Relaxed structures: Fm-3m Pt(100) on P63/mmc Ti(10-11)

6 cells of Pt(100) on 3 of Ti(10-11), with [01-1] along [2-1-1-3]; the film is strained by +2.8% and −2.7% in the plane and +0.2% along its normal. The learned potential PET-MAD placed the film on the substrate, for up to three pairs of terminations. DFT then relaxed up to 6 Å on each side of the interface, with the rest of the substrate held and the rest of the film rigid, and the same atoms of each slab alone.

The interface (Pt36Ti36), relaxed in r2SCAN+rVV10:
72
Lattice="1.465 5.2863 0 -8.79 0 0 0 0 35.84" pbc="T T F"
Ti -5.869 5.172 6.511
Ti -2.938 5.172 6.511
Ti -0.008 5.172 6.511
Ti -7.336 2.736 6.896
Ti -4.406 2.736 6.896
Ti -1.476 2.736 6.896
Ti -5.859 1.008 8.538
Ti -2.929 1.008 8.538
Ti 0.001 1.008 8.538
Ti -5.864 3.883 8.969
Ti -2.934 3.883 8.969
Ti -0.004 3.883 8.969
Ti -7.326 2.244 10.804
Ti -4.396 2.244 10.804
Ti -1.466 2.244 10.804
Ti -7.325 5.09 11.172
Ti -4.395 5.09 11.172
Ti -1.465 5.09 11.172
Ti -5.86 3.461 13.027
Ti -2.93 3.461 13.027
Ti 0 3.461 13.027
Ti -4.293 1 13.349
Ti -7.295 0.981 13.403
Ti -1.387 0.99 13.393
Ti -7.424 4.612 15.287
Ti -1.417 4.669 15.293
Ti -4.218 5.037 15.357
Ti -2.751 2.151 15.499
Ti 0.251 2.038 15.618
Ti -5.479 2.57 15.575
Ti -5.901 5.266 17.529
Ti -1.387 0.727 17.557
Ti -4.239 0.927 17.568
Ti -3.657 3.61 17.618
Ti -0.755 3.427 17.827
Ti -6.641 2.596 17.977
Pt 0.302 1.57 19.512
Pt -2.414 2.249 19.494
Pt 1.026 4.29 19.459
Pt -5.857 0.555 19.568
Pt -1.765 4.941 19.585
Pt -5.008 3.184 19.724
Pt -1.408 0.582 21.618
Pt -6.816 2.329 21.647
Pt -0.675 3.224 21.596
Pt -6.077 4.973 21.648
Pt -4.08 1.448 21.669
Pt -3.344 4.104 21.689
Pt -5.807 0.566 23.628
Pt 0.295 1.436 23.618
Pt -2.361 2.329 23.622
Pt -5.072 3.207 23.622
Pt 1.024 4.08 23.612
Pt -1.634 4.976 23.622
Pt -1.402 0.556 25.572
Pt -4.087 1.437 25.572
Pt -6.773 2.318 25.572
Pt -0.669 3.2 25.572
Pt -3.355 4.08 25.572
Pt -6.041 4.962 25.572
Pt -5.795 0.557 27.535
Pt 0.309 1.438 27.535
Pt -2.377 2.319 27.535
Pt -5.062 3.2 27.535
Pt 1.042 4.081 27.535
Pt -1.644 4.962 27.535
Pt -1.399 0.559 29.451
Pt -4.085 1.44 29.451
Pt -6.771 2.321 29.451
Pt -0.667 3.202 29.451
Pt -3.352 4.083 29.451
Pt -6.038 4.965 29.451

The strained slab of Fm-3m Pt(100) alone (Pt36), relaxed in r2SCAN+rVV10:
36
Lattice="1.465 5.2863 0 -8.79 0 0 0 0 23.04" pbc="T T F"
Pt -5.758 0.517 6.674
Pt 0.346 1.398 6.674
Pt -2.34 2.279 6.674
Pt -5.025 3.16 6.674
Pt 1.078 4.041 6.674
Pt -1.608 4.922 6.674
Pt -1.362 0.515 8.591
Pt -4.048 1.396 8.592
Pt -6.734 2.277 8.591
Pt -0.63 3.158 8.591
Pt -3.316 4.039 8.592
Pt -6.001 4.92 8.591
Pt -5.756 0.511 10.54
Pt 0.349 1.392 10.539
Pt -2.337 2.273 10.54
Pt -5.023 3.154 10.54
Pt 1.081 4.035 10.539
Pt -1.605 4.916 10.54
Pt -1.359 0.507 12.499
Pt -4.045 1.388 12.499
Pt -6.731 2.269 12.499
Pt -0.626 3.151 12.499
Pt -3.312 4.032 12.499
Pt -5.998 4.913 12.499
Pt -5.752 0.508 14.462
Pt 0.352 1.389 14.462
Pt -2.334 2.27 14.462
Pt -5.02 3.151 14.462
Pt 1.084 4.032 14.462
Pt -1.601 4.913 14.462
Pt -1.357 0.51 16.378
Pt -4.042 1.391 16.378
Pt -6.728 2.272 16.378
Pt -0.624 3.153 16.378
Pt -3.31 4.035 16.378
Pt -5.996 4.916 16.378
